Relaxed point defects in CuC2N3 (Cmcm)

Each is one defect in a periodic cell, named by the atoms that it adds and removes. Nearby atoms may have rearranged, and its site needn't be the most stable one. Unless it was free, the lattice is the bulk crystal's, which may come from another functional.

One interstitial H atom (C36Cu18HN54, charge +1), loosely relaxed in HSE06:
109
Lattice="5.0557 -8.6858 0 -5.0557 -8.6858 0 0 0 -15.6106" pbc="T T T"
Cu -1.741 -8.607 -15.604
Cu 1.697 -2.968 -15.467
Cu 0.454 -0.784 -15.318
H 4.093 -7.382 -14.712
N -0.259 -16.544 -14.133
N -1.773 -13.66 -13.994
N 3.311 -10.842 -14.032
N 1.595 -7.973 -13.988
N -0.025 -5.063 -13.984
N 1.669 -13.725 -13.94
N -0.078 -10.839 -13.947
N -3.603 -10.626 -13.94
N -1.808 -7.933 -13.919
C -0.106 -16.272 -12.968
C -1.712 -13.35 -12.871
C 3.344 -10.469 -12.929
C 1.66 -7.589 -12.891
C -0.008 -4.681 -12.885
C 1.675 -13.343 -12.84
C -0.028 -10.457 -12.848
C -3.431 -10.425 -12.792
C -1.731 -7.561 -12.818
N 0.217 -15.942 -11.832
N 3.418 -9.886 -11.79
N 1.779 -7.015 -11.751
N -1.627 -12.845 -11.703
N 1.669 -12.78 -11.69
N 0.033 -9.886 -11.704
N -1.656 -6.999 -11.67
N 0.022 -4.104 -11.741
N -3.221 -9.997 -11.624
C 0.044 -16.405 -10.633
C -1.651 -13.438 -10.567
C 0.014 -10.466 -10.561
C 3.389 -10.462 -10.639
C 1.716 -7.588 -10.603
C 0.016 -4.688 -10.597
C 1.69 -13.365 -10.55
C -3.322 -10.575 -10.482
C -1.667 -7.584 -10.528
N -0.003 -16.722 -9.522
N -1.646 -13.846 -9.478
N 1.692 -13.775 -9.461
N 0.005 -10.859 -9.466
N 3.387 -10.838 -9.54
N 1.699 -7.973 -9.506
N 0.019 -5.081 -9.502
N -3.364 -10.96 -9.389
N -1.684 -7.983 -9.436
Cu 3.375 -11.542 -7.87
Cu 0.004 -11.557 -7.795
Cu -1.672 -8.683 -7.765
Cu 1.676 -8.669 -7.833
Cu 5.022 -8.632 -7.789
Cu -3.352 -5.762 -7.781
Cu 0.009 -5.785 -7.831
Cu 3.372 -5.794 -7.78
Cu 1.669 -2.945 -7.704
N 1.684 -9.39 -6.174
N 0.019 -6.505 -6.172
N -1.675 -3.576 -6.213
N 0.003 -12.29 -6.14
N -1.692 -9.417 -6.109
N -3.356 -6.496 -6.128
N 3.368 -6.496 -6.109
N -0.011 -0.637 -6.096
N 1.672 -3.613 -6.022
C 1.696 -9.786 -5.08
C 0.018 -6.898 -5.077
C -1.653 -3.974 -5.12
C 0.014 -12.675 -5.042
C -1.688 -9.797 -5.009
C -3.355 -6.877 -5.028
C 3.383 -6.897 -5.018
C 0.001 -1.005 -4.989
C 1.686 -3.991 -4.923
N -1.627 -4.558 -3.982
N 0.026 -13.249 -3.897
N -1.682 -10.365 -3.861
N 1.72 -10.368 -3.94
N 0.024 -7.477 -3.935
N 3.403 -7.481 -3.878
N -3.357 -7.447 -3.882
N 1.687 -4.569 -3.782
N 0.017 -1.574 -3.846
C 0.025 -12.672 -2.756
C 1.669 -9.799 -2.795
C -0.003 -6.91 -2.789
C -1.638 -3.991 -2.834
C -1.699 -9.773 -2.726
C -3.354 -6.857 -2.746
C 3.389 -6.902 -2.737
C 0.034 -1.075 -2.667
C 1.747 -4.057 -2.619
N 0.022 -12.286 -1.657
N 1.623 -9.419 -1.696
N -0.024 -6.533 -1.688
N -3.345 -6.446 -1.658
N -1.64 -3.615 -1.733
N -1.709 -9.366 -1.637
N 3.378 -6.498 -1.646
N 1.809 -3.756 -1.493
N 0.044 -0.775 -1.538
Cu -1.819 -14.215 -0.115
Cu 3.345 -11.566 -0.082
Cu 1.727 -14.368 -0.019
Cu -0.021 -11.533 -0.01
Cu 1.536 -8.693 -0.041
Cu -0.06 -5.798 -0.032

One interstitial H atom (C36Cu18HN54, atomic moments summing to 0.9 μB), loosely relaxed in HSE06:
109
Lattice="5.0557 -8.6858 0 -5.0557 -8.6858 0 0 0 -15.6106" pbc="T T T"
Cu -0.066 -11.58 -15.602
Cu -1.712 -8.697 -15.544
Cu 1.153 -15.09 -15.411
Cu 3.315 -11.615 -15.351
Cu 1.711 -8.688 -15.422
Cu 0.04 -5.751 -15.366
N 0.1 -16.299 -14.466
N 1.648 -13.762 -14.119
N -1.843 -13.726 -14.084
N -3.522 -10.851 -14.063
N -0.116 -10.837 -13.952
N -1.748 -7.94 -13.897
N 1.68 -7.978 -13.757
N 3.256 -10.905 -13.692
N -0.046 -5.054 -13.698
C -0.142 -16.547 -13.234
C 1.576 -13.441 -12.995
C -1.831 -13.342 -12.986
C -3.496 -10.489 -12.957
H 4.482 -8.833 -13.025
C -0.132 -10.462 -12.851
C -1.739 -7.569 -12.794
C 1.67 -7.592 -12.659
C 3.161 -10.576 -12.58
C -0.091 -4.686 -12.596
N 0.084 -15.733 -12.182
N 1.515 -12.894 -11.844
N -1.852 -12.759 -11.848
N -3.491 -9.924 -11.814
N -0.171 -9.897 -11.704
N -1.713 -7.01 -11.645
N 1.659 -7.015 -11.518
N 3.038 -10.019 -11.437
N -0.16 -4.125 -11.446
C -0.029 -16.195 -10.992
C 1.599 -13.441 -10.688
C -1.75 -13.325 -10.704
C -3.424 -10.472 -10.661
C -0.067 -10.479 -10.568
C -1.729 -7.596 -10.508
C 1.653 -7.584 -10.372
C 3.217 -10.556 -10.292
C -0.089 -4.715 -10.312
N -0.071 -16.508 -9.865
N 1.658 -13.781 -9.577
N -1.673 -13.692 -9.604
N -3.369 -10.827 -9.556
N 0.017 -10.875 -9.478
N -1.731 -7.993 -9.415
N 1.644 -7.964 -9.272
N 3.346 -10.913 -9.194
N -0.041 -5.118 -9.221
Cu -0.024 -17.175 -8.178
Cu -1.609 -14.408 -7.949
Cu 1.696 -14.427 -7.874
Cu -3.298 -11.545 -7.898
Cu 0.062 -11.554 -7.801
Cu -1.698 -8.694 -7.747
Cu 1.673 -8.686 -7.61
Cu -0.004 -5.845 -7.56
Cu -1.652 -2.95 -7.544
N 0.044 -0.546 -6.519
N 3.442 -6.419 -6.285
N -3.308 -6.392 -6.175
N 1.784 -3.594 -6.249
N 0.088 -12.234 -6.125
N -1.658 -9.386 -6.076
N 1.74 -9.42 -5.953
N 0.04 -6.558 -5.893
N -1.596 -3.66 -5.89
C 0.091 -0.95 -5.427
C 3.442 -6.815 -5.191
C 1.784 -3.98 -5.152
C -3.274 -6.764 -5.072
C 0.094 -12.641 -5.036
C -1.628 -9.776 -4.981
C 1.779 -9.799 -4.855
C 0.073 -6.924 -4.79
C -1.568 -4.024 -4.787
N 0.168 -1.541 -4.295
N 3.457 -7.403 -4.055
N 1.798 -4.55 -4.007
N 0.115 -13.235 -3.902
N -3.212 -7.331 -3.925
N -1.582 -10.354 -3.839
N 1.844 -10.367 -3.707
N 0.124 -7.48 -3.637
N -1.509 -4.581 -3.637
C 0.051 -1.045 -3.124
C 3.393 -6.853 -2.903
C 1.708 -3.974 -2.868
C -3.3 -6.805 -2.762
C 0.047 -12.682 -2.748
C -1.646 -9.787 -2.694
C 1.779 -9.793 -2.565
C 0.086 -6.891 -2.501
C -1.607 -4.005 -2.498
N -0.033 -0.745 -2.002
N 3.347 -6.505 -1.792
N 1.637 -3.587 -1.773
N -0.008 -12.317 -1.645
N -1.691 -9.41 -1.595
N -3.361 -6.467 -1.647
N 1.733 -9.407 -1.469
N 0.067 -6.489 -1.41
N -1.674 -3.611 -1.407
Cu 5.004 -8.657 -0.346
Cu 3.248 -5.819 -0.114
Cu 1.558 -2.883 -0.11

One interstitial H atom (C36Cu18HN54, charge -1), loosely relaxed in HSE06:
109
Lattice="5.0557 -8.6858 0 -5.0557 -8.6858 0 0 0 -15.6106" pbc="T T T"
Cu -1.461 -14.852 -15.578
Cu -0.062 -11.661 -15.59
Cu -1.871 -8.613 -15.543
Cu 1.254 -14.987 -15.439
Cu 1.767 -8.693 -15.432
Cu 3.331 -11.561 -15.322
Cu 0.037 -5.74 -15.334
N -0.019 -16.266 -14.595
N -1.809 -13.774 -14.1
N 1.743 -13.654 -14.112
N -0.113 -10.865 -13.962
N -3.519 -10.849 -14.038
N -1.799 -7.909 -13.875
N 1.682 -7.994 -13.762
N 3.287 -10.869 -13.653
N -0.014 -5.043 -13.665
C -0.19 -16.543 -13.353
H 4.446 -8.818 -13.07
C -1.81 -13.363 -13.012
C 1.655 -13.344 -12.989
C -3.481 -10.483 -12.934
C -0.127 -10.474 -12.867
C -1.76 -7.547 -12.77
C 1.678 -7.599 -12.668
C -0.057 -4.677 -12.563
C 3.192 -10.546 -12.54
N 0.089 -15.73 -12.289
N -1.856 -12.76 -11.875
N 1.563 -12.827 -11.816
N -3.462 -9.924 -11.786
N -0.162 -9.896 -11.724
N -1.691 -7.001 -11.614
N 1.675 -7.019 -11.527
N 3.065 -10.008 -11.386
N -0.118 -4.122 -11.408
C -0.002 -16.173 -11.096
C 1.622 -13.405 -10.678
C -1.74 -13.318 -10.729
C -3.392 -10.475 -10.639
C -0.046 -10.473 -10.586
C -1.715 -7.589 -10.48
C 1.676 -7.581 -10.378
C 3.247 -10.558 -10.251
C -0.056 -4.716 -10.276
N -0.037 -16.477 -9.961
N 1.665 -13.769 -9.571
N -1.653 -13.683 -9.627
N 0.046 -10.866 -9.495
N -3.324 -10.834 -9.534
N -1.71 -7.991 -9.388
N 1.656 -7.956 -9.276
N 3.379 -10.931 -9.156
N -0.014 -5.128 -9.189
Cu -0.002 -17.119 -8.263
Cu -1.583 -14.399 -7.966
Cu 1.678 -14.441 -7.884
Cu -3.259 -11.546 -7.873
Cu 0.082 -11.561 -7.823
Cu -1.687 -8.695 -7.722
Cu 1.681 -8.683 -7.618
Cu 0.001 -5.864 -7.532
Cu -1.651 -3.001 -7.516
N 0.034 -0.508 -6.597
N 3.422 -6.402 -6.291
N -3.31 -6.415 -6.191
N 1.787 -3.593 -6.222
N 0.089 -12.231 -6.141
N -1.661 -9.394 -6.052
N 1.733 -9.42 -5.963
N 0.035 -6.565 -5.86
N -1.606 -3.703 -5.855
C 0.065 -0.92 -5.505
C 3.404 -6.795 -5.194
C 0.081 -12.641 -5.053
C -3.29 -6.801 -5.092
C 1.764 -3.976 -5.124
C -1.653 -9.774 -4.953
C 1.764 -9.802 -4.865
C 0.057 -6.925 -4.753
C -1.584 -4.048 -4.745
N 0.126 -1.525 -4.382
N 3.39 -7.389 -4.064
N -3.26 -7.382 -3.956
N 1.763 -4.549 -3.981
N 0.083 -13.243 -3.923
N -1.616 -10.346 -3.808
N 1.8 -10.375 -3.721
N 0.089 -7.477 -3.6
N -1.541 -4.591 -3.589
C 0.002 -1.056 -3.196
C 3.391 -6.87 -2.889
C 0.026 -12.702 -2.762
C -3.322 -6.858 -2.78
C 1.684 -3.974 -2.837
C -1.703 -9.769 -2.667
C 1.744 -9.799 -2.578
C 0.066 -6.885 -2.464
C -1.635 -4.002 -2.454
N -0.094 -0.799 -2.065
N 3.389 -6.558 -1.768
N -0.022 -12.341 -1.659
N -3.364 -6.535 -1.661
N 1.602 -3.575 -1.749
N -1.775 -9.379 -1.574
N 1.712 -9.41 -1.483
N 0.058 -6.475 -1.376
N -1.689 -3.576 -1.376
Cu 4.877 -8.713 -0.416
Cu 1.519 -2.845 -0.097

One N vacancy (C36Cu18N53, atomic moments summing to 0.6 μB), loosely relaxed in r2SCAN+rVV10:
107
Lattice="5.0557 -8.6858 0 -5.0557 -8.6858 0 0 0 -15.6106" pbc="T T T"
Cu -1.629 -14.533 -15.579
Cu 1.614 -14.506 -15.588
Cu -0.008 -5.84 -15.598
Cu 1.615 -2.873 -15.608
Cu 0.006 -17.264 -15.431
N -1.628 -13.809 -13.951
N 1.634 -13.796 -13.957
N -3.377 -10.907 -13.953
N 3.378 -10.903 -13.972
N 0 -10.818 -13.972
N -1.767 -7.981 -13.966
N 1.747 -7.978 -13.973
N -0.002 -5.12 -13.957
N -0.001 -16.777 -13.627
C 1.63 -13.412 -12.852
C 3.28 -10.579 -12.851
C 0 -10.442 -12.862
C -1.788 -7.612 -12.854
C 1.763 -7.61 -12.861
C -0.003 -4.737 -12.851
C -1.628 -13.422 -12.848
C -3.279 -10.587 -12.831
C 0.002 -16.709 -12.426
N -1.625 -12.837 -11.705
N 1.621 -12.829 -11.709
N -3.138 -10.059 -11.675
N 3.138 -10.047 -11.696
N -0.001 -9.864 -11.716
N -1.833 -7.038 -11.706
N 1.798 -7.034 -11.713
N -0.007 -4.155 -11.705
C -0.004 -16.585 -11.083
C -1.618 -13.436 -10.569
C 1.623 -13.425 -10.572
C 0 -10.441 -10.569
C -1.787 -7.61 -10.557
C 1.769 -7.608 -10.564
C -0.002 -4.74 -10.56
C -3.271 -10.613 -10.53
C 3.275 -10.596 -10.55
N 0.001 -16.809 -9.894
N -1.61 -13.835 -9.47
N 1.619 -13.821 -9.472
N 0.001 -10.816 -9.458
N 1.758 -7.973 -9.451
N 0.001 -5.123 -9.453
N -3.351 -10.977 -9.42
N 3.359 -10.952 -9.437
N -1.764 -7.976 -9.444
Cu 0.005 -17.219 -8.079
Cu -1.593 -14.551 -7.842
Cu 1.602 -14.546 -7.844
Cu 0 -11.553 -7.819
Cu -1.79 -8.689 -7.796
Cu 1.789 -8.689 -7.802
Cu 0.004 -5.81 -7.795
Cu 1.636 -2.966 -7.767
Cu -1.647 -2.947 -7.788
N 0.003 -0.481 -6.293
N 0.002 -12.263 -6.17
N -1.726 -9.408 -6.154
N 1.728 -9.403 -6.156
N -3.358 -6.457 -6.166
N 0.002 -6.544 -6.156
N 3.361 -6.465 -6.167
N -1.646 -3.612 -6.139
N 1.652 -3.632 -6.121
C 0.003 -12.637 -5.06
C -3.318 -6.811 -5.052
C 3.324 -6.817 -5.052
C 0.004 -0.759 -5.143
C -1.712 -9.785 -5.045
C 1.715 -9.783 -5.048
C 0.002 -6.916 -5.044
C -1.643 -3.992 -5.033
C 1.652 -4.005 -5.013
N 0.006 -1.257 -3.955
N 0.005 -13.215 -3.912
N -1.689 -10.364 -3.9
N 1.696 -10.364 -3.903
N 0.004 -7.492 -3.897
N -3.265 -7.376 -3.902
N 3.276 -7.381 -3.903
N -1.634 -4.57 -3.886
N 1.647 -4.579 -3.864
C 0.002 -12.639 -2.763
C -1.712 -9.784 -2.754
C 1.709 -9.784 -2.757
C -3.316 -6.806 -2.755
C 3.318 -6.813 -2.755
C -1.635 -3.968 -2.752
C 0.002 -0.76 -2.767
C 0 -6.92 -2.748
C 1.641 -3.973 -2.733
N -0.001 -12.266 -1.652
N -1.627 -3.562 -1.655
N -1.727 -9.408 -1.645
N 1.718 -9.408 -1.648
N -0.003 -6.553 -1.635
N 3.351 -6.456 -1.641
N -3.355 -6.446 -1.642
N 1.628 -3.563 -1.638
N 0 -0.484 -1.617
Cu -0.001 -11.549 -0.007
Cu -1.779 -8.682 -0.005
Cu 1.781 -8.685 -0.01
Cu -1.612 -2.862 -0.02

C in place of one N atom (C37Cu18N53, charge +1), loosely relaxed in r2SCAN+rVV10:
108
Lattice="5.0557 -8.6858 0 -5.0557 -8.6858 0 0 0 -15.6106" pbc="T T T"
Cu -0.01 -11.575 -15.596
Cu -1.862 -8.687 -15.603
Cu -1.678 -2.962 -15.603
Cu 1.607 -2.937 -15.594
N 0.104 -16.524 -14.095
N -1.701 -13.686 -13.972
N 1.66 -13.688 -13.992
N -3.421 -10.875 -13.962
N 3.388 -10.895 -13.979
N -0.006 -10.816 -13.966
N -1.805 -7.997 -13.952
N 1.755 -7.991 -13.983
N -0.002 -5.12 -13.968
C 0.067 -16.223 -12.943
C -1.691 -13.34 -12.852
C 1.66 -13.339 -12.873
C 3.381 -10.523 -12.868
C -0.008 -10.444 -12.854
C 1.798 -7.621 -12.872
C -0.003 -4.748 -12.856
C -3.406 -10.521 -12.844
C -1.832 -7.626 -12.841
C 0.002 -15.72 -11.723
N -1.695 -12.778 -11.698
N 1.68 -12.773 -11.722
N -3.376 -9.956 -11.695
N 3.359 -9.952 -11.719
N -0.012 -9.866 -11.706
N -1.878 -7.051 -11.695
N 1.872 -7.045 -11.725
N -0.007 -4.174 -11.708
C 1.675 -13.336 -10.568
C 3.388 -10.524 -10.571
C -0.004 -10.448 -10.56
C 1.816 -7.62 -10.578
C 0.001 -4.75 -10.56
C -0.036 -16.23 -10.504
C -1.677 -13.347 -10.547
C -3.39 -10.53 -10.548
C -1.798 -7.626 -10.548
N 3.402 -10.889 -9.457
N 1.785 -7.99 -9.467
N -0.062 -16.537 -9.355
N -1.674 -13.698 -9.428
N 1.687 -13.685 -9.449
N -3.39 -10.903 -9.437
N 0.001 -10.824 -9.45
N -1.748 -7.998 -9.438
N 0.005 -5.124 -9.45
Cu -1.644 -14.387 -7.767
Cu 1.674 -14.364 -7.783
Cu 0.005 -11.57 -7.813
Cu -1.686 -8.694 -7.786
Cu 1.766 -8.684 -7.812
Cu 4.853 -8.604 -7.759
Cu 0.001 -5.79 -7.781
Cu -1.643 -2.966 -7.831
Cu 1.659 -2.971 -7.811
N 0 -12.299 -6.167
N 1.707 -9.419 -6.171
N -3.38 -6.475 -6.168
N 0.002 -6.548 -6.154
N -1.673 -3.655 -6.171
N 1.682 -3.666 -6.157
N -1.68 -9.428 -6.148
N 3.39 -6.494 -6.15
N -0.087 -0.692 -6.136
C 0.004 -12.658 -5.051
C 1.703 -9.794 -5.061
C -3.372 -6.857 -5.061
C -1.674 -4.019 -5.057
C -1.688 -9.796 -5.036
C 0.002 -6.926 -5.045
C 3.38 -6.865 -5.037
C 1.681 -4.027 -5.043
C -0.033 -1.085 -5.034
N 0.006 -13.228 -3.901
N -1.692 -10.366 -3.885
N 1.699 -10.373 -3.916
N 0.001 -7.508 -3.9
N -3.361 -7.438 -3.914
N 3.375 -7.444 -3.891
N -1.674 -4.591 -3.908
N 1.683 -4.595 -3.892
N 0.015 -1.672 -3.895
C 1.689 -9.799 -2.767
C -3.39 -6.869 -2.766
C -0.006 -6.929 -2.754
C -1.681 -4.023 -2.757
C 0.083 -1.092 -2.751
C 0.008 -12.661 -2.749
C -1.713 -9.787 -2.741
C 3.371 -6.867 -2.743
C 1.67 -4.02 -2.745
N 1.677 -9.43 -1.655
N 0.01 -12.305 -1.632
N -1.729 -9.41 -1.632
N -0.011 -6.552 -1.644
N -3.415 -6.514 -1.647
N 3.37 -6.484 -1.636
N -1.686 -3.664 -1.642
N 1.661 -3.652 -1.632
N 0.14 -0.71 -1.645
Cu -1.72 -14.391 -0.015
Cu 1.623 -14.408 -0.032
Cu 1.692 -8.689 -0.022
Cu -4.575 -8.596 -0.046
Cu -0.008 -5.791 -0.021

C in place of one N atom (C37Cu18N53, atomic moments summing to 0.7 μB), loosely relaxed in r2SCAN+rVV10:
108
Lattice="5.0557 -8.6858 0 -5.0557 -8.6858 0 0 0 -15.6106" pbc="T T T"
Cu 0.001 -11.578 -15.607
Cu -3.356 -5.781 -15.608
Cu 3.355 -5.782 -15.609
N 0 -16.563 -14.058
N -1.69 -13.72 -13.975
N 1.688 -13.72 -13.976
N -3.378 -10.876 -13.966
N -0.001 -10.858 -13.963
N 3.377 -10.877 -13.969
N -1.732 -7.98 -13.965
N 1.729 -7.98 -13.969
N -0.001 -5.086 -13.968
C -0.003 -16.224 -12.922
C -1.689 -13.365 -12.858
C 1.683 -13.365 -12.859
C -3.371 -10.508 -12.854
C -0.003 -10.48 -12.854
C 3.365 -10.507 -12.857
C -1.732 -7.606 -12.855
C 1.724 -7.606 -12.859
C -0.003 -4.714 -12.857
C -0.007 -15.685 -11.71
N -1.712 -12.791 -11.708
N 1.7 -12.79 -11.709
N -3.354 -9.938 -11.705
N -0.006 -9.9 -11.707
N 3.339 -9.938 -11.709
N -1.733 -7.028 -11.708
N 1.718 -7.027 -11.713
N -0.007 -4.139 -11.709
C -1.689 -13.365 -10.558
C 1.682 -13.365 -10.559
C -3.372 -10.508 -10.557
C -0.003 -10.48 -10.561
C 3.365 -10.507 -10.56
C -1.731 -7.605 -10.561
C 1.724 -7.604 -10.565
C -0.004 -4.715 -10.561
C -0.003 -16.223 -10.498
N -0.002 -10.857 -9.452
N -1.731 -7.979 -9.451
N 1.728 -7.978 -9.455
N -0.002 -5.086 -9.45
N -0.001 -16.561 -9.362
N -1.692 -13.72 -9.441
N 1.688 -13.721 -9.443
N -3.379 -10.877 -9.444
N 3.377 -10.875 -9.447
Cu 0 -11.578 -7.809
Cu -1.725 -8.694 -7.805
Cu 1.725 -8.693 -7.807
Cu -3.356 -5.782 -7.805
Cu -0.001 -5.798 -7.802
Cu 3.355 -5.783 -7.806
Cu -1.685 -2.901 -7.801
Cu 1.686 -2.904 -7.801
Cu 0.004 -17.302 -7.749
N 0 -12.305 -6.166
N -1.701 -9.408 -6.159
N 1.703 -9.407 -6.158
N -3.382 -6.509 -6.16
N 0 -6.514 -6.156
N 3.381 -6.508 -6.163
N -1.688 -3.632 -6.16
N 1.689 -3.634 -6.161
N 0.001 -0.726 -6.138
C 0.003 -12.671 -5.052
C 3.373 -6.878 -5.051
C -1.687 -9.782 -5.049
C 1.694 -9.782 -5.048
C -3.369 -6.879 -5.048
C 0.002 -6.892 -5.048
C -1.689 -4.004 -5.049
C 1.694 -4.005 -5.05
C 0.004 -1.131 -5.04
N 0.007 -13.245 -3.903
N -1.671 -10.361 -3.902
N 1.684 -10.36 -3.902
N -3.353 -7.454 -3.9
N 0.005 -7.473 -3.901
N 3.364 -7.455 -3.903
N -1.689 -4.581 -3.901
N 1.702 -4.582 -3.902
N 0.007 -1.728 -3.901
C 0.003 -12.671 -2.754
C -1.687 -9.782 -2.755
C 1.694 -9.782 -2.755
C -3.369 -6.878 -2.752
C 0.002 -6.893 -2.755
C 3.374 -6.879 -2.755
C -1.689 -4.004 -2.753
C 1.694 -4.005 -2.755
C 0.004 -1.131 -2.761
N 0.002 -0.726 -1.664
N 0.001 -12.305 -1.64
N -1.701 -9.408 -1.645
N 1.704 -9.408 -1.645
N -3.382 -6.507 -1.64
N 0 -6.515 -1.646
N 3.382 -6.509 -1.642
N -1.688 -3.632 -1.642
N 1.689 -3.632 -1.644
Cu 0.004 -17.304 -0.055
Cu -1.727 -8.694 0.001
Cu 1.729 -8.693 -0.002
Cu 0 -5.798 -0.003
Cu -1.685 -2.901 -0.004
Cu 1.685 -2.902 -0.002

One interstitial Cu atom (C36Cu19N54, charge +3, atomic moments summing to 2 μB), loosely relaxed in r2SCAN+rVV10:
109
Lattice="5.0557 -8.6858 0 -5.0557 -8.6858 0 0 0 -15.6106" pbc="T T T"
Cu -1.794 -8.544 -15.564
Cu -0.231 -5.787 -15.541
Cu 1.63 -2.817 -15.498
Cu 1.538 -9.074 -15.239
Cu 3.077 -7.012 -15.181
N 0.19 -10.53 -14.269
N -1.659 -13.749 -14.163
N -0.092 -16.62 -14.098
N 1.724 -13.739 -14.016
N 3.399 -10.896 -14.025
N -3.366 -10.788 -13.855
N -1.756 -7.869 -13.9
N 1.859 -7.834 -13.887
N -0.075 -5.064 -13.895
C 0.015 -10.414 -13.101
C -0.027 -16.304 -12.963
C -1.724 -13.496 -13.004
C 1.675 -13.381 -12.899
C 3.361 -10.515 -12.915
C -1.766 -7.557 -12.768
C -0.082 -4.701 -12.778
C -3.387 -10.465 -12.728
C 1.662 -7.61 -12.733
N -0.194 -10.03 -11.914
N -0.008 -15.754 -11.814
N -1.852 -13.069 -11.816
N 3.284 -9.913 -11.784
N 1.594 -12.82 -11.748
N -3.41 -9.927 -11.565
N 1.401 -7.176 -11.581
N -1.78 -7.028 -11.601
N -0.077 -4.131 -11.63
C -0.118 -10.598 -10.767
C -0.015 -16.312 -10.655
C -1.759 -13.575 -10.64
C 1.627 -13.394 -10.598
C 3.327 -10.463 -10.62
C -1.742 -7.626 -10.468
C -0.064 -4.693 -10.476
C -3.404 -10.519 -10.427
C 1.58 -7.704 -10.421
N -0.121 -10.957 -9.654
N -0.018 -16.655 -9.537
N -1.729 -13.894 -9.51
N 1.635 -13.764 -9.486
N 3.349 -10.805 -9.501
N -1.71 -8.025 -9.366
N -0.046 -5.052 -9.36
N -3.399 -10.903 -9.32
N 1.649 -8.052 -9.308
Cu -0.085 -11.587 -7.971
Cu -0.002 -17.363 -7.885
Cu -3.355 -5.854 -7.86
Cu 3.396 -11.508 -7.849
Cu 3.365 -5.797 -7.777
Cu -1.721 -8.758 -7.723
Cu -0.003 -5.792 -7.722
Cu 1.684 -2.909 -7.666
Cu 1.768 -8.684 -7.632
N 0.027 -12.228 -6.297
N -3.328 -6.561 -6.209
N -1.668 -3.576 -6.214
N 0.023 -0.7 -6.237
N -1.67 -9.476 -6.074
N 0.05 -6.538 -6.085
N 3.415 -6.39 -6.047
N 1.704 -3.634 -6.02
N 1.795 -9.32 -5.95
C 0.098 -12.576 -5.184
C -3.308 -6.916 -5.092
C -1.633 -3.973 -5.112
C 0.035 -1.089 -5.131
C -1.646 -9.816 -4.954
C 0.059 -6.905 -4.972
C 3.449 -6.713 -4.919
C 1.705 -3.983 -4.904
C 1.8 -9.684 -4.838
N 0.284 -13.103 -4.025
N -1.592 -4.571 -3.977
N 0.05 -1.685 -3.997
N -3.291 -7.473 -3.936
N -1.597 -10.367 -3.791
N 0.095 -7.474 -3.819
N 1.89 -10.255 -3.693
N 3.547 -7.224 -3.746
N 1.707 -4.547 -3.747
C 0.011 -12.685 -2.871
C -3.292 -6.897 -2.791
C -1.611 -4.041 -2.811
C 0.021 -1.155 -2.831
C -1.677 -9.768 -2.659
C 0.01 -6.908 -2.671
C 3.417 -6.796 -2.558
C 1.71 -3.999 -2.597
C 1.663 -9.885 -2.505
N -0.187 -12.473 -1.715
N -3.303 -6.528 -1.676
N -1.626 -3.727 -1.679
N -0.002 -0.841 -1.701
N -0.043 -6.547 -1.556
N -1.716 -9.387 -1.548
N 1.761 -3.684 -1.461
N 3.353 -6.542 -1.4
N 1.476 -9.778 -1.338
Cu -1.354 -13.274 -0.376
Cu 0.166 -11.253 -0.36
Cu 0.026 -0.139 -0.053
Cu -3.134 -5.792 -0.038
Cu -1.598 -3.049 -0.014
